Relaxed point defects in SiCAlN (Pmn21)

Each is one defect in a periodic cell, named by the atoms that it adds and removes. Nearby atoms may have rearranged, and its site needn't be the most stable one. Unless it was free, the lattice is the bulk crystal's, which may come from another functional.

Si in place of one N atom (Al16C16N15Si17, charge +5), loosely relaxed in r2SCAN:
64
Lattice="-6.1736 5.3465 5.0368 -6.1736 5.3465 -5.0368 -6.1736 -5.3465 5.0368" pbc="T T T"
Si -7.784 4.862 -2.575
Al -9.252 7.604 -2.452
C -10.777 5.031 -0.661
N -9.231 2.179 -0.55
N -3.112 2.179 -0.551
C -7.634 5.093 -0.646
N -6.171 2.177 -0.53
N -9.237 7.548 -0.52
Si -6.171 0.434 0.008
Si -9.248 0.455 0.025
Si -3.095 0.454 0.026
Al -10.676 3.22 -0.022
Si -12.345 5.81 0.014
Si -9.277 5.855 0.045
Al -7.717 3.007 0.092
Al -4.626 3.009 0.091
Al -10.816 8.46 0.079
Si -6.173 5.103 0.481
Al -12.345 2.421 1.721
C -9.252 0.413 1.888
C -6.171 0.416 1.865
C -3.09 0.413 1.888
N -13.954 3.232 1.913
N -10.736 3.232 1.912
C -12.345 5.733 1.87
C -9.248 5.747 1.89
C -12.345 0.418 1.964
N -7.7 3.218 1.998
N -4.642 3.218 1.998
N -13.883 8.531 2.008
N -10.808 8.53 2.008
Si -10.731 -0.486 2.461
Si -7.699 -0.383 2.529
Si -4.643 -0.384 2.529
Si -13.883 4.935 2.513
Si -10.807 4.935 2.513
Al -6.171 2.237 2.615
Al -9.264 2.257 2.585
Si -7.78 4.909 2.628
Al -15.428 7.575 2.575
Al -12.345 7.56 2.584
Al -9.262 7.574 2.576
Si -12.341 1.08 3.78
C -10.883 -0.254 4.391
C -7.738 -0.316 4.376
C -13.882 4.983 4.382
C -10.808 4.982 4.381
N -9.279 2.201 4.516
N -6.172 2.188 4.525
C -16.959 4.976 4.466
C -7.73 4.976 4.467
N -6.172 -3.118 4.674
Si -6.171 -4.91 5.001
Al -7.841 -2.127 5.014
Si -9.239 0.507 5.082
Al -7.701 3.114 5.116
Al -13.994 3.22 5.164
Al -10.698 3.218 5.161
C -9.268 0.4 6.927
C -12.345 0.388 7.123
N -13.877 3.197 7.06
N -10.813 3.197 7.06
Si -10.736 -0.438 7.664
Al -12.345 2.292 7.661

Si in place of one N atom (Al16C16N15Si17, charge -1), loosely relaxed in r2SCAN:
64
Lattice="-6.1736 5.3465 5.0368 -6.1736 5.3465 -5.0368 -6.1736 -5.3465 5.0368" pbc="T T T"
Si -7.707 4.893 -2.515
Al -9.217 7.587 -2.44
C -7.768 4.852 -0.653
C -10.811 5.015 -0.64
N -9.276 2.158 -0.528
N -6.172 2.156 -0.507
N -3.067 2.158 -0.527
N -9.348 7.524 -0.518
Si -6.171 0.41 -0.002
Si -9.284 0.463 0.006
Si -3.058 0.463 0.007
Al -10.795 3.151 -0.035
Si -12.344 5.807 0.014
Si -9.248 5.793 0.005
Al -7.743 3.062 0.086
Al -4.6 3.062 0.087
Al -10.848 8.461 0.072
C -12.345 0.335 1.805
C -9.277 0.396 1.878
C -6.171 0.368 1.867
C -3.065 0.396 1.879
N -13.935 3.224 1.862
N -10.754 3.223 1.862
C -12.345 5.736 1.881
C -9.237 5.737 1.867
N -7.728 3.147 2.003
N -4.615 3.147 2.003
N -13.872 8.506 1.989
N -10.817 8.506 1.989
N -7.8 -2.119 2.099
N -4.543 -2.12 2.099
Al -12.345 2.262 2.282
Si -10.808 -0.453 2.522
Si -13.902 4.908 2.5
Si -10.787 4.908 2.5
Si -7.726 4.874 2.54
Si -7.73 -0.399 2.558
Si -4.613 -0.399 2.557
Al -9.299 2.24 2.596
Al -6.172 2.219 2.583
Al -15.401 7.562 2.612
Al -12.345 7.568 2.607
Al -9.289 7.562 2.613
C -10.748 -0.495 4.383
C -7.705 -0.331 4.397
C -16.964 4.948 4.392
C -7.726 4.948 4.392
C -13.933 5.03 4.374
C -10.756 5.03 4.373
N -6.171 -3.179 4.459
Si -12.345 2.217 4.513
N -9.169 2.178 4.518
N -6.172 2.176 4.505
Si -6.171 -4.921 4.99
Al -7.721 -2.196 5.001
Si -9.269 0.446 5.041
Si -12.345 0.194 5.099
Al -7.669 3.115 5.108
Al -14.122 3.257 5.221
Al -10.568 3.257 5.221
C -9.279 0.39 6.903
C -12.345 0.276 6.968
Al -12.345 2.231 7.441
Si -10.79 -0.473 7.576

Si in place of one N atom (Al16C16N15Si17, charge +2, atomic moments summing to 0.5 μB), loosely relaxed in r2SCAN:
64
Lattice="-6.1736 5.3465 5.0368 -6.1736 5.3465 -5.0368 -6.1736 -5.3465 5.0368" pbc="T T T"
Si -7.758 4.881 -2.508
Al -9.241 7.584 -2.459
C -10.846 5.012 -0.656
C -7.867 4.809 -0.633
N -9.254 2.097 -0.544
N -6.183 2.179 -0.515
N -3.128 2.235 -0.536
N -9.24 7.5 -0.524
Si -9.268 0.4 0.011
Si -6.167 0.431 0.001
Si -3.095 0.5 0.015
Al -10.721 3.17 -0.049
Si -9.311 5.776 0.019
Al -7.767 3.009 0.108
Al -4.672 3.136 0.08
Al -10.786 8.449 0.085
Si -6.434 5.449 0.254
C -12.385 0.331 1.84
N -10.717 3.255 1.842
C -9.276 0.392 1.878
C -6.182 0.394 1.861
C -3.099 0.398 1.878
Al -12.319 2.302 1.947
N -13.927 3.211 1.907
C -12.359 5.741 1.873
C -9.257 5.755 1.879
N -7.721 3.169 2.022
N -4.626 3.185 1.984
N -13.881 8.518 1.997
N -10.805 8.539 2.025
N -4.598 -2.147 2.075
Si -10.82 -0.422 2.473
Si -7.722 -0.407 2.519
Si -4.648 -0.386 2.548
Si -13.887 4.907 2.511
Si -10.802 4.93 2.49
Al -9.278 2.248 2.596
Al -6.169 2.233 2.598
Si -7.78 4.877 2.594
Al -15.398 7.554 2.601
Al -12.35 7.576 2.599
Al -9.268 7.583 2.588
Si -11.861 1.731 4.168
C -7.749 -0.335 4.373
C -10.916 -0.137 4.37
C -16.976 4.935 4.41
C -13.872 4.921 4.387
C -10.786 5.02 4.369
C -7.754 4.986 4.427
N -9.139 2.22 4.543
N -6.136 2.183 4.518
N -6.173 -3.159 4.6
Si -6.185 -4.944 5.005
Al -7.78 -2.158 5.027
Si -6.195 0.461 5.046
Si -9.236 0.517 5.079
Al -7.628 3.147 5.128
Al -13.93 3.101 5.153
Al -10.53 3.311 5.236
C -9.277 0.38 6.921
C -12.383 0.322 7.058
N -13.875 3.178 7.059
Si -10.79 -0.467 7.599
Al -12.333 2.232 7.632

Si in place of one N atom (Al16C16N15Si17, charge +4, atomic moments summing to 0.5 μB), loosely relaxed in r2SCAN:
64
Lattice="-6.1736 5.3465 5.0368 -6.1736 5.3465 -5.0368 -6.1736 -5.3465 5.0368" pbc="T T T"
Si -7.776 4.883 -2.478
Al -9.25 7.59 -2.447
C -10.82 5.029 -0.659
C -7.808 4.876 -0.604
N -9.239 2.133 -0.548
N -6.184 2.173 -0.515
N -3.147 2.197 -0.539
N -9.229 7.513 -0.512
Al -10.665 3.213 -0.051
Si -9.257 0.43 0.011
Si -6.171 0.437 0.007
Si -3.1 0.47 0.035
Si -12.359 5.808 0.017
Si -9.296 5.798 0.046
Al -7.739 3.02 0.118
Al -4.67 3.08 0.102
Al -10.809 8.442 0.069
Si -6.336 5.389 0.295
Al -12.363 2.419 1.657
C -9.256 0.393 1.876
C -6.176 0.407 1.863
C -3.089 0.404 1.893
N -13.959 3.229 1.905
N -10.736 3.241 1.879
C -12.357 5.734 1.875
C -9.258 5.741 1.9
N -7.709 -2.162 2.037
N -4.636 -2.155 2.038
C -12.34 0.44 2.016
N -7.718 3.185 2.037
N -4.634 3.2 2.009
N -13.875 8.544 2.007
N -10.813 8.515 1.999
Si -10.733 -0.505 2.462
Si -7.703 -0.39 2.526
Si -4.646 -0.38 2.536
Si -13.891 4.923 2.516
Si -10.811 4.936 2.512
Al -9.263 2.249 2.59
Al -6.174 2.235 2.613
Si -7.771 4.891 2.613
Al -15.409 7.573 2.584
Al -12.36 7.565 2.601
Al -9.277 7.561 2.589
Si -11.784 1.351 3.738
C -10.857 -0.262 4.384
C -7.741 -0.318 4.373
C -16.975 4.958 4.444
C -13.878 4.951 4.385
C -10.803 4.986 4.382
N -9.234 2.203 4.544
N -6.168 2.182 4.527
C -7.73 4.992 4.465
N -6.18 -3.123 4.675
Si -6.169 -4.926 5.022
Al -7.867 -2.124 5.004
Si -9.224 0.498 5.096
Al -7.673 3.136 5.134
Al -14.007 3.193 5.181
Al -10.649 3.249 5.186
C -9.275 0.393 6.933
C -12.368 0.372 7.063
Si -10.777 -0.45 7.621
Al -12.347 2.263 7.662

N in place of one C atom (Al40C39N41Si40, charge +1), relaxed in r2SCAN:
160
Lattice="12.3471 0 0 6.1736 5.3465 -10.0736 6.1736 10.6931 5.0368" pbc="T T T"
N 6.173 5.722 -8.211
C 9.238 5.739 -8.208
C 12.347 5.731 -8.201
C 15.455 5.739 -8.209
N 10.804 8.522 -8.082
N 13.888 8.522 -8.082
N 16.982 8.501 -8.083
N 20.057 8.501 -8.084
Si 7.739 4.892 -7.553
Si 10.801 4.908 -7.551
Si 13.893 4.908 -7.551
Si 16.955 4.892 -7.553
Si 10.803 10.255 -7.554
Si 13.89 10.255 -7.554
Si 16.98 10.252 -7.551
Si 20.061 10.252 -7.551
Al 9.269 7.584 -7.485
Al 12.346 7.578 -7.488
Al 15.423 7.584 -7.485
Al 18.52 7.586 -7.492
C 7.703 4.975 -5.707
C 10.802 4.968 -5.686
C 13.894 4.968 -5.687
C 16.993 4.975 -5.707
C 10.804 10.313 -5.686
C 13.892 10.313 -5.686
C 16.98 10.31 -5.685
C 20.063 10.31 -5.685
N 9.263 7.522 -5.564
N 12.347 7.52 -5.561
N 15.432 7.522 -5.564
N 18.521 7.509 -5.585
N 12.347 12.862 -5.564
N 15.436 12.866 -5.562
N 18.521 12.866 -5.561
N 21.605 12.866 -5.563
Al 4.633 3.117 -4.973
Al 7.714 3.117 -4.973
Al 10.805 3.121 -4.97
Al 13.89 3.121 -4.97
Si 6.174 5.791 -5.027
Si 9.262 5.794 -5.039
Si 12.347 5.79 -5.034
Si 15.433 5.794 -5.039
Al 7.721 8.469 -4.972
Al 10.807 8.47 -4.968
Al 13.888 8.471 -4.968
Al 16.974 8.469 -4.972
Si 9.26 11.132 -5.035
Si 12.347 11.128 -5.035
Si 15.434 11.132 -5.035
Si 18.521 11.134 -5.032
Al 10.802 13.799 -4.986
Al 13.892 13.799 -4.986
Al 16.979 13.812 -4.973
Al 20.062 13.812 -4.973
C 6.174 5.73 -3.17
C 9.259 5.726 -3.175
C 12.347 5.728 -3.168
C 15.436 5.726 -3.175
C 9.263 11.079 -3.167
C 12.347 11.073 -3.166
C 15.432 11.08 -3.166
C 18.521 11.078 -3.164
N 4.632 3.177 -3.05
N 7.716 3.177 -3.05
N 10.822 13.888 -3.052
N 13.87 13.888 -3.052
N 10.807 3.172 -3.038
N 13.888 3.173 -3.038
N 7.716 8.521 -3.047
N 10.804 8.521 -3.042
N 13.891 8.522 -3.042
N 16.979 8.522 -3.047
N 16.972 13.874 -3.044
N 20.068 13.874 -3.044
Al 3.089 2.229 -2.458
Al 6.174 2.227 -2.456
Al 9.259 2.23 -2.457
Al 12.348 2.226 -2.45
Si 4.629 4.907 -2.519
Si 7.719 4.907 -2.519
Si 10.805 4.907 -2.519
Si 13.89 4.908 -2.519
Al 9.26 7.574 -2.454
Al 12.348 7.574 -2.451
Al 15.435 7.575 -2.454
Si 10.802 10.253 -2.513
Si 13.892 10.253 -2.513
Si 16.978 10.256 -2.515
Si 20.064 10.256 -2.516
Al 15.435 12.921 -2.453
Al 18.52 12.923 -2.452
Al 21.605 12.921 -2.452
Al 6.174 7.578 -2.448
Al 12.346 12.906 -2.447
C 4.632 4.967 -0.654
C 7.717 4.967 -0.654
C 10.805 4.965 -0.651
C 13.891 4.965 -0.651
C 7.718 10.314 -0.645
C 10.804 10.311 -0.645
C 13.892 10.311 -0.645
C 16.979 10.314 -0.645
N 3.09 2.174 -0.527
N 6.174 2.172 -0.528
N 9.258 2.174 -0.527
N 12.347 2.158 -0.487
N 6.174 7.518 -0.522
N 9.26 7.516 -0.524
N 12.348 7.515 -0.523
N 15.435 7.516 -0.524
N 9.263 12.869 -0.525
N 12.347 12.863 -0.527
N 15.431 12.869 -0.525
N 18.521 12.868 -0.522
Si 3.095 0.448 -0.004
Si 6.174 0.443 0.003
Si 9.253 0.447 -0.004
Si 12.348 0.435 -0.026
Si 6.174 5.786 0.002
Si 9.26 5.785 0.001
Si 12.347 5.785 0.002
Si 15.435 5.785 0.001
Si 9.261 11.132 0.004
Si 12.348 11.127 0.006
Si 15.434 11.132 0.004
Si 18.521 11.135 0.003
Al 4.635 3.124 0.063
Al 7.712 3.124 0.063
Al 10.792 3.127 0.062
Al 13.903 3.127 0.062
Al 7.718 8.466 0.067
Al 10.805 8.464 0.065
Al 13.891 8.464 0.065
Al 16.977 8.466 0.067
C 6.173 5.726 1.87
C 9.264 5.721 1.869
C 12.347 5.722 1.87
C 15.429 5.721 1.869
C 9.257 11.074 1.877
C 12.347 11.073 1.873
C 15.437 11.074 1.877
C 18.521 11.075 1.878
N 7.717 8.524 2
N 10.804 8.521 1.994
N 13.889 8.521 1.994
N 16.976 8.524 2
Si 7.715 10.254 2.523
Si 10.803 10.253 2.521
Si 13.892 10.253 2.521
Si 16.98 10.254 2.523
Al 6.173 7.57 2.579
Al 9.263 7.571 2.581
Al 12.347 7.573 2.583
Al 15.43 7.571 2.581
C 7.714 10.314 4.413
C 10.804 10.314 4.392
C 13.892 10.313 4.392
C 16.983 10.314 4.413

Si in place of one Al atom (Al39C40N40Si41, charge +1), relaxed in r2SCAN:
160
Lattice="12.3471 0 0 6.1736 5.3465 -10.0736 6.1736 10.6931 5.0368" pbc="T T T"
C 9.261 5.729 -8.204
C 12.347 5.726 -8.204
C 15.432 5.729 -8.204
C 6.173 5.825 -8.177
N 10.791 8.517 -8.083
N 13.901 8.517 -8.083
N 17.064 8.467 -8.051
N 19.975 8.468 -8.051
Si 10.807 4.906 -7.552
Si 13.886 4.906 -7.552
Si 10.802 10.248 -7.551
Si 13.891 10.248 -7.551
Si 7.733 4.914 -7.548
Si 16.96 4.914 -7.548
Al 9.265 7.559 -7.484
Al 12.346 7.569 -7.492
Al 15.428 7.559 -7.483
Si 18.52 7.57 -7.497
Si 16.994 10.266 -7.54
Si 20.046 10.266 -7.54
C 7.72 4.965 -5.689
C 10.803 4.966 -5.685
C 13.892 4.966 -5.685
C 16.975 4.965 -5.689
N 18.52 7.524 -5.681
C 10.804 10.312 -5.686
C 13.891 10.312 -5.686
C 16.979 10.314 -5.683
C 20.062 10.314 -5.683
N 9.258 7.519 -5.565
N 12.347 7.519 -5.564
N 15.435 7.519 -5.565
N 12.347 12.864 -5.566
N 15.432 12.866 -5.564
N 18.52 12.868 -5.562
N 21.609 12.866 -5.564
Si 6.173 5.767 -5.054
Al 4.629 3.112 -4.973
Al 7.717 3.111 -4.972
Al 10.802 3.117 -4.977
Al 13.892 3.117 -4.977
Si 9.264 5.785 -5.03
Si 12.347 5.786 -5.035
Si 15.429 5.785 -5.031
Al 7.729 8.475 -4.982
Al 10.807 8.468 -4.97
Al 13.887 8.468 -4.97
Al 16.965 8.475 -4.982
Si 9.265 11.137 -5.034
Si 12.347 11.134 -5.034
Si 15.429 11.137 -5.034
Si 18.52 11.141 -5.029
Al 10.807 13.813 -4.98
Al 13.887 13.813 -4.98
Al 16.976 13.815 -4.973
Al 20.065 13.815 -4.973
C 6.173 5.746 -3.191
C 9.262 5.727 -3.167
C 12.347 5.727 -3.167
C 15.432 5.727 -3.167
C 9.262 11.078 -3.169
C 12.347 11.077 -3.167
C 15.431 11.078 -3.169
C 18.52 11.077 -3.168
N 7.71 8.519 -3.061
N 16.983 8.519 -3.061
N 4.632 3.177 -3.047
N 7.715 3.177 -3.046
N 10.802 3.173 -3.047
N 13.892 3.173 -3.047
N 10.802 8.521 -3.044
N 13.892 8.521 -3.044
N 10.816 13.889 -3.049
N 13.876 13.889 -3.049
N 16.975 13.87 -3.045
N 20.064 13.87 -3.045
Al 3.088 2.227 -2.456
Al 6.174 2.226 -2.455
Al 9.26 2.227 -2.456
Al 12.348 2.223 -2.478
Si 4.63 4.91 -2.525
Si 7.717 4.91 -2.525
Si 10.806 4.904 -2.52
Si 13.888 4.904 -2.52
Al 9.26 7.574 -2.455
Al 12.347 7.574 -2.454
Al 15.435 7.574 -2.455
Si 10.804 10.254 -2.516
Si 13.89 10.254 -2.516
Si 16.977 10.257 -2.521
Si 20.064 10.257 -2.521
Al 12.346 12.92 -2.452
Al 15.43 12.925 -2.455
Al 18.52 12.921 -2.452
Al 21.61 12.926 -2.455
Al 6.173 7.58 -2.445
C 4.633 4.967 -0.657
C 7.715 4.967 -0.657
C 7.718 10.305 -0.654
C 16.977 10.305 -0.654
C 10.806 4.96 -0.646
C 13.889 4.96 -0.646
C 10.804 10.309 -0.649
C 13.891 10.309 -0.649
N 3.082 2.175 -0.519
N 6.174 2.173 -0.525
N 9.265 2.175 -0.518
N 12.347 2.175 -0.546
N 6.173 7.516 -0.524
N 9.259 7.512 -0.525
N 12.347 7.514 -0.525
N 15.435 7.512 -0.525
N 9.262 12.863 -0.528
N 12.347 12.863 -0.526
N 15.432 12.863 -0.528
N 18.52 12.861 -0.524
Si 3.088 0.44 0.001
Si 6.174 0.439 0.001
Si 9.259 0.44 0.001
Si 12.347 0.458 -0.016
Al 10.813 3.114 0.042
Al 13.882 3.114 0.042
Si 6.173 5.784 0.001
Si 9.26 5.779 -0.004
Si 12.347 5.787 -0.002
Si 15.434 5.779 -0.004
Si 9.26 11.128 -0.001
Si 12.347 11.128 0.002
Si 15.434 11.128 -0.001
Si 18.521 11.125 -0.004
Al 4.632 3.122 0.059
Al 7.715 3.122 0.059
Al 7.718 8.463 0.067
Al 10.803 8.464 0.063
Al 13.891 8.464 0.063
Al 16.976 8.463 0.067
C 6.172 5.719 1.869
C 9.272 5.701 1.868
C 12.346 5.729 1.869
C 15.42 5.701 1.868
C 9.259 11.073 1.871
C 12.347 11.072 1.87
C 15.435 11.073 1.871
C 18.52 11.065 1.866
N 7.719 8.514 1.996
N 10.802 8.519 1.991
N 13.89 8.519 1.992
N 16.973 8.514 1.996
Si 7.717 10.25 2.52
Si 16.977 10.25 2.52
Si 10.803 10.253 2.52
Si 13.891 10.253 2.52
Al 6.173 7.568 2.58
Al 9.264 7.566 2.581
Al 12.346 7.583 2.584
Al 15.428 7.566 2.581
C 7.712 10.317 4.397
C 10.802 10.314 4.389
C 13.893 10.314 4.389
C 16.983 10.317 4.397

Al in place of one Si atom (Al41C40N40Si39, charge -1), relaxed in r2SCAN:
160
Lattice="12.3471 0 0 6.1736 5.3465 -10.0736 6.1736 10.6931 5.0368" pbc="T T T"
C 9.26 5.722 -8.2
C 12.347 5.727 -8.201
C 15.433 5.722 -8.2
C 6.173 5.723 -8.114
N 10.802 8.518 -8.079
N 13.89 8.518 -8.079
N 16.975 8.522 -8.078
N 20.064 8.522 -8.078
Si 10.8 4.909 -7.552
Si 13.893 4.909 -7.552
Si 13.89 10.25 -7.551
Si 16.976 10.247 -7.553
Si 20.064 10.247 -7.553
Si 10.802 10.25 -7.551
Si 7.706 4.909 -7.54
Si 16.987 4.909 -7.54
Al 9.255 7.565 -7.495
Al 12.346 7.57 -7.49
Al 15.438 7.565 -7.495
Al 18.52 7.56 -7.489
C 7.727 4.955 -5.664
C 10.805 4.964 -5.682
C 13.89 4.964 -5.682
C 16.968 4.955 -5.664
C 10.804 10.307 -5.683
C 13.891 10.307 -5.683
C 16.979 10.305 -5.683
C 20.063 10.305 -5.683
N 9.259 7.515 -5.56
N 12.347 7.515 -5.56
N 15.435 7.515 -5.56
N 15.441 12.848 -5.558
N 21.6 12.848 -5.558
N 12.347 12.859 -5.563
N 18.52 12.86 -5.561
N 18.52 7.519 -5.548
Al 4.627 3.116 -4.966
Al 7.72 3.116 -4.966
Al 10.802 3.119 -4.971
Al 13.892 3.119 -4.971
Si 6.174 5.779 -5.037
Si 9.26 5.78 -5.028
Si 12.347 5.781 -5.033
Si 15.434 5.78 -5.028
Al 7.714 8.461 -4.97
Al 10.802 8.461 -4.973
Al 13.892 8.461 -4.973
Al 16.98 8.461 -4.97
Si 9.257 11.127 -5.034
Si 12.347 11.134 -5.036
Si 15.437 11.127 -5.034
Si 18.521 11.128 -5.034
Al 10.797 13.818 -4.973
Al 13.897 13.818 -4.973
Al 16.976 13.816 -4.975
Al 20.065 13.816 -4.974
C 6.173 5.725 -3.162
C 9.26 5.732 -3.16
C 12.347 5.727 -3.163
C 15.434 5.732 -3.161
C 9.259 11.07 -3.165
C 12.347 11.072 -3.167
C 15.434 11.07 -3.165
C 18.52 11.073 -3.167
N 10.798 3.18 -3.05
N 13.896 3.18 -3.05
N 4.629 3.172 -3.037
N 7.718 3.172 -3.037
N 7.718 8.522 -3.04
N 10.804 8.52 -3.044
N 13.889 8.52 -3.045
N 16.976 8.522 -3.04
N 10.801 13.862 -3.038
N 13.891 13.862 -3.038
N 16.978 13.866 -3.044
N 20.061 13.866 -3.043
Si 4.629 4.906 -2.513
Si 7.718 4.906 -2.513
Si 10.801 4.908 -2.512
Si 13.894 4.908 -2.512
Al 6.174 7.57 -2.457
Al 9.261 7.575 -2.45
Al 12.347 7.572 -2.451
Al 15.434 7.575 -2.45
Si 10.805 10.253 -2.517
Si 13.889 10.253 -2.517
Si 16.978 10.255 -2.512
Si 20.063 10.255 -2.512
Al 12.346 12.924 -2.457
Al 15.43 12.922 -2.457
Al 18.52 12.92 -2.453
Al 21.609 12.922 -2.457
Al 3.083 2.222 -2.447
Al 6.174 2.226 -2.448
Al 9.265 2.222 -2.448
Al 12.347 2.236 -2.438
C 10.805 10.311 -0.651
C 13.89 10.311 -0.651
N 12.347 2.264 -0.556
C 4.63 4.966 -0.643
C 7.718 4.967 -0.643
C 10.798 4.981 -0.646
C 13.898 4.98 -0.646
C 7.716 10.313 -0.646
C 16.979 10.313 -0.646
N 3.088 2.169 -0.522
N 6.174 2.174 -0.52
N 9.259 2.169 -0.523
N 6.174 7.517 -0.53
N 9.259 7.525 -0.524
N 12.347 7.524 -0.522
N 15.436 7.525 -0.524
N 9.259 12.863 -0.529
N 12.347 12.866 -0.523
N 15.435 12.863 -0.529
N 18.521 12.866 -0.525
Si 3.088 0.42 -0.004
Si 6.174 0.438 0.003
Si 9.26 0.42 -0.004
Al 12.347 0.44 -0.007
Si 6.174 5.785 0.003
Si 9.26 5.792 0.003
Si 12.347 5.787 0.004
Si 15.434 5.792 0.003
Si 9.262 11.133 0.001
Si 12.347 11.134 0.001
Si 15.433 11.133 0.001
Si 18.521 11.134 0.016
Al 4.625 3.115 0.065
Al 7.722 3.115 0.064
Al 10.814 3.123 0.056
Al 13.88 3.123 0.057
Al 7.714 8.468 0.064
Al 10.802 8.469 0.07
Al 13.893 8.469 0.07
Al 16.98 8.467 0.064
C 6.173 5.724 1.872
C 9.258 5.727 1.872
C 12.346 5.726 1.873
C 15.434 5.727 1.872
C 9.266 11.076 1.86
C 12.347 11.076 1.866
C 15.427 11.076 1.86
C 18.52 11.071 1.881
N 7.715 8.511 1.978
N 10.802 8.52 1.997
N 13.891 8.52 1.997
N 16.978 8.511 1.978
Si 7.73 10.244 2.533
Si 16.964 10.245 2.533
Si 10.805 10.257 2.523
Si 13.889 10.257 2.523
Al 6.173 7.576 2.583
Al 9.254 7.574 2.589
Al 12.347 7.572 2.585
Al 15.439 7.574 2.589
C 7.799 10.259 4.36
C 10.822 10.315 4.389
C 13.873 10.316 4.389
C 16.897 10.259 4.36

C in place of one N atom (Al40C41N39Si40, charge -1), relaxed in r2SCAN:
160
Lattice="12.3471 0 0 6.1736 5.3465 -10.0736 6.1736 10.6931 5.0368" pbc="T T T"
C 6.173 5.718 -8.221
C 9.258 5.726 -8.207
C 12.347 5.726 -8.207
C 15.435 5.725 -8.207
N 10.802 8.517 -8.083
N 13.89 8.517 -8.083
N 16.965 8.53 -8.109
N 20.074 8.53 -8.109
Si 10.801 4.906 -7.556
Si 13.892 4.906 -7.556
Si 16.972 10.248 -7.555
Si 20.067 10.248 -7.555
Si 10.804 10.251 -7.559
Si 13.889 10.251 -7.559
Si 7.711 4.906 -7.547
Si 16.983 4.906 -7.547
Al 9.248 7.576 -7.485
Al 12.346 7.573 -7.491
Al 15.444 7.575 -7.485
Al 18.52 7.578 -7.468
C 7.729 4.93 -5.685
C 16.967 4.93 -5.685
C 10.806 4.962 -5.69
C 13.89 4.962 -5.69
C 10.807 10.313 -5.689
C 13.887 10.313 -5.689
C 16.961 10.333 -5.69
C 20.08 10.332 -5.69
N 9.288 7.517 -5.563
N 12.347 7.515 -5.565
N 15.406 7.517 -5.563
N 12.347 12.868 -5.57
N 15.427 12.874 -5.567
N 18.52 12.864 -5.563
N 21.614 12.874 -5.567
C 18.521 7.522 -5.544
Al 4.627 3.111 -4.974
Al 7.72 3.111 -4.974
Al 10.803 3.119 -4.979
Al 13.892 3.119 -4.979
Si 6.174 5.794 -5.035
Si 9.252 5.785 -5.044
Si 12.347 5.782 -5.041
Si 15.443 5.785 -5.044
Al 7.716 8.466 -4.973
Al 10.807 8.462 -4.977
Al 13.888 8.462 -4.977
Al 16.978 8.466 -4.973
Si 9.263 11.138 -5.041
Si 12.347 11.134 -5.041
Si 15.431 11.138 -5.041
Si 18.521 11.12 -5.041
Al 10.806 13.816 -4.975
Al 13.887 13.817 -4.975
Al 16.976 13.81 -4.976
Al 20.065 13.81 -4.976
C 9.259 5.722 -3.17
C 12.347 5.725 -3.172
C 15.435 5.722 -3.17
C 9.264 11.077 -3.169
C 12.347 11.074 -3.171
C 15.429 11.077 -3.169
C 18.52 11.067 -3.168
N 10.804 3.17 -3.05
N 13.89 3.17 -3.05
C 6.174 5.686 -3.148
N 10.803 13.863 -3.051
N 13.889 13.863 -3.051
N 4.627 3.16 -3.045
N 7.721 3.16 -3.045
N 7.74 8.531 -3.022
N 10.808 8.519 -3.047
N 13.886 8.519 -3.047
N 16.954 8.531 -3.022
N 16.976 13.864 -3.047
N 20.064 13.864 -3.047
Al 3.086 2.222 -2.458
Al 6.174 2.223 -2.457
Al 9.262 2.222 -2.458
Al 12.348 2.226 -2.457
Si 4.633 4.896 -2.516
Si 7.715 4.896 -2.516
Si 10.802 4.906 -2.522
Si 13.893 4.906 -2.522
Al 6.174 7.565 -2.516
Al 9.261 7.57 -2.458
Al 12.347 7.571 -2.458
Al 15.433 7.57 -2.458
Si 7.722 10.249 -2.516
Si 16.973 10.249 -2.516
Si 10.805 10.251 -2.521
Si 13.89 10.251 -2.521
Al 12.346 12.921 -2.457
Al 15.43 12.919 -2.456
Al 18.52 12.913 -2.46
Al 21.61 12.919 -2.456
C 10.804 4.965 -0.656
C 13.891 4.965 -0.656
C 10.803 10.306 -0.651
C 13.892 10.306 -0.651
C 4.628 4.958 -0.647
C 7.721 4.958 -0.647
C 7.717 10.313 -0.647
C 16.979 10.313 -0.646
N 3.087 2.168 -0.533
N 6.174 2.17 -0.528
N 9.26 2.167 -0.533
N 12.347 2.17 -0.535
N 6.174 7.513 -0.548
N 9.263 7.515 -0.527
N 12.347 7.516 -0.529
N 15.432 7.515 -0.527
N 9.257 12.854 -0.527
N 12.347 12.855 -0.528
N 15.438 12.854 -0.528
N 18.521 12.862 -0.53
Si 3.086 0.438 0
Si 6.174 0.438 0
Si 9.262 0.438 0
Si 12.348 0.437 -0.001
Si 6.174 5.787 -0.01
Si 9.26 5.782 -0.001
Si 12.347 5.781 -0.002
Si 15.435 5.782 -0.001
Al 7.711 8.459 0.047
Al 16.984 8.459 0.047
Si 9.259 11.127 0
Si 12.347 11.127 -0.003
Si 15.436 11.127 0
Si 18.521 11.13 -0.001
Al 4.628 3.116 0.065
Al 7.72 3.116 0.065
Al 10.803 3.119 0.059
Al 13.891 3.119 0.059
Al 10.803 8.46 0.062
Al 13.892 8.46 0.062
C 6.173 5.728 1.864
C 9.256 5.729 1.865
C 12.346 5.724 1.866
C 15.436 5.729 1.865
C 9.26 11.069 1.867
C 12.347 11.067 1.866
C 15.434 11.069 1.867
C 18.52 11.075 1.866
N 7.715 8.522 1.983
N 10.804 8.517 1.991
N 13.889 8.517 1.991
N 16.978 8.521 1.983
Si 10.803 10.25 2.517
Si 13.891 10.249 2.517
Si 7.716 10.252 2.514
Si 16.978 10.252 2.514
Al 6.173 7.573 2.574
Al 9.256 7.571 2.578
Al 12.346 7.565 2.583
Al 15.437 7.571 2.578
C 7.719 10.311 4.38
C 10.805 10.311 4.385
C 13.891 10.311 4.385
C 16.977 10.311 4.38
